Relaxed surfaces of NiPtSi2 (P21/m)

Miller indices refer to the conventional cell with roughly a = 5.4 Å, b = 3.5 Å, c = 5.8 Å, beta = 90.5°. A slab's termination, or an adsorbate's site, needn't be the most stable one. Unless it was free, the lattice is the bulk crystal's, which may come from another functional.

A (111) slab (8 Ni, 8 Pt and 16 Si atoms), relaxed in r2SCAN:
32
Lattice="6.3468 0 0 1.9359 6.5357 0 0 0 24.3799" pbc="T T F"
Ni 2.059 5.543 7.79
Si 6.266 6.03 7.911
Si 2.052 3.384 8.07
Si 6.076 2.669 8.302
Pt 4.464 4.47 8.279
Pt 3.699 1.719 8.405
Si 1.811 0.256 8.596
Ni 5.902 0.673 9.516
Ni 6.815 4.551 9.748
Si 4.59 4.86 10.59
Pt 2.7 3.335 10.741
Si 6.604 2.501 10.849
Si 4.193 1.421 10.867
Pt 1.771 0.575 11.052
Si 1.838 5.581 11.234
Ni 5.933 5.942 12.061
Ni 4.907 3.265 12.319
Si 2.655 3.626 13.146
Pt 0.786 2.096 13.328
Si 2.299 0.17 13.531
Si 4.71 1.25 13.513
Pt 1.792 5.872 13.639
Si 6.25 4.347 13.79
Ni 4.024 4.656 14.632
Ni 3.001 1.998 14.864
Si 0.746 2.415 15.784
Pt 5.204 0.952 15.975
Si 2.828 0.002 16.078
Pt 6.375 4.737 16.101
Si 2.441 5.823 16.31
Si 4.573 3.176 16.469
Ni 2.433 3.664 16.59

A (001) slab (12 Ni, 12 Pt and 24 Si atoms), relaxed in r2SCAN:
48
Lattice="5.3074 0 0 0 6.9611 0 0 0 30.843" pbc="T T F"
Si 0.89 2.752 7.103
Si 1.568 6.277 7.213
Pt 2.663 1.309 7.926
Pt 2.636 4.226 7.949
Ni 0.045 4.903 8.173
Ni 0.072 0.692 8.394
Si 4.383 2.795 8.739
Si 3.657 6.228 8.952
Si 1.321 4.314 9.999
Si 1.63 0.903 10.053
Ni 0.045 6.183 10.655
Ni 0.017 2.5 10.783
Pt 2.68 6.024 11.23
Pt 2.625 2.692 11.287
Si 4.47 4.348 11.91
Si 4.397 0.853 12.014
Si 0.873 6.092 12.904
Si 0.899 2.579 12.966
Pt 2.675 4.387 13.626
Pt 2.66 0.843 13.661
Ni 0.002 4.344 14.22
Ni 5.307 0.839 14.304
Si 3.755 2.622 14.882
Si 3.762 6.075 14.954
Si 1.602 4.352 15.838
Si 1.61 0.845 15.911
Ni 0.058 2.628 16.489
Ni 0.056 6.084 16.572
Pt 2.705 2.624 17.131
Pt 2.69 6.041 17.166
Si 4.466 0.888 17.826
Si 4.492 4.335 17.889
Si 0.968 2.614 18.778
Si 0.895 6.08 18.882
Pt 2.739 0.775 19.505
Pt 2.684 4.404 19.562
Ni 0.04 0.966 20.009
Ni 0.012 4.245 20.137
Si 3.735 2.564 20.74
Si 4.044 6.114 20.794
Si 1.708 4.2 21.84
Si 0.981 0.672 22.054
Ni 5.293 2.775 22.398
Ni 0.012 5.525 22.62
Pt 2.729 6.202 22.844
Pt 2.702 2.158 22.866
Si 3.797 4.151 23.579
Si 4.474 0.715 23.69

A (210) slab (10 Ni, 10 Pt and 20 Si atoms), relaxed in r2SCAN:
40
Lattice="5.8608 0 0 -0.0294 8.7535 0 0 0 24.4681" pbc="T T F"
Si 3.616 0.581 7.218
Si 5.067 4.773 7.461
Pt 4.024 6.928 7.607
Ni 4.716 2.584 7.686
Pt 1.809 8.316 8.559
Si 0.55 1.558 8.653
Ni 0.959 3.947 8.683
Si 2.24 5.863 8.769
Si 3.294 3.541 9.091
Si 5.443 7.722 9.261
Pt 4.145 0.927 9.689
Ni 4.675 5.422 9.738
Pt 1.785 2.328 10.653
Ni 1.047 6.707 10.721
Si 0.449 4.355 10.879
Si 2.382 8.617 10.983
Si 3.287 6.191 11.338
Si 5.441 1.69 11.49
Pt 4.092 3.694 11.685
Ni 4.676 8.03 11.686
Ni 1.156 0.724 12.782
Pt 1.74 5.059 12.783
Si 0.391 7.063 12.979
Si 2.545 2.563 13.13
Si 3.449 0.136 13.486
Si 5.383 4.398 13.589
Ni 4.785 2.047 13.748
Pt 4.046 6.426 13.815
Ni 1.156 3.332 14.731
Pt 1.686 7.827 14.779
Si 0.389 1.032 15.207
Si 2.538 5.213 15.377
Si 3.592 2.891 15.7
Ni 4.872 4.806 15.785
Si 5.281 7.195 15.815
Pt 4.023 0.437 15.909
Ni 1.116 6.169 16.782
Pt 1.807 1.826 16.861
Si 0.765 3.981 17.007
Si 2.215 8.172 17.25
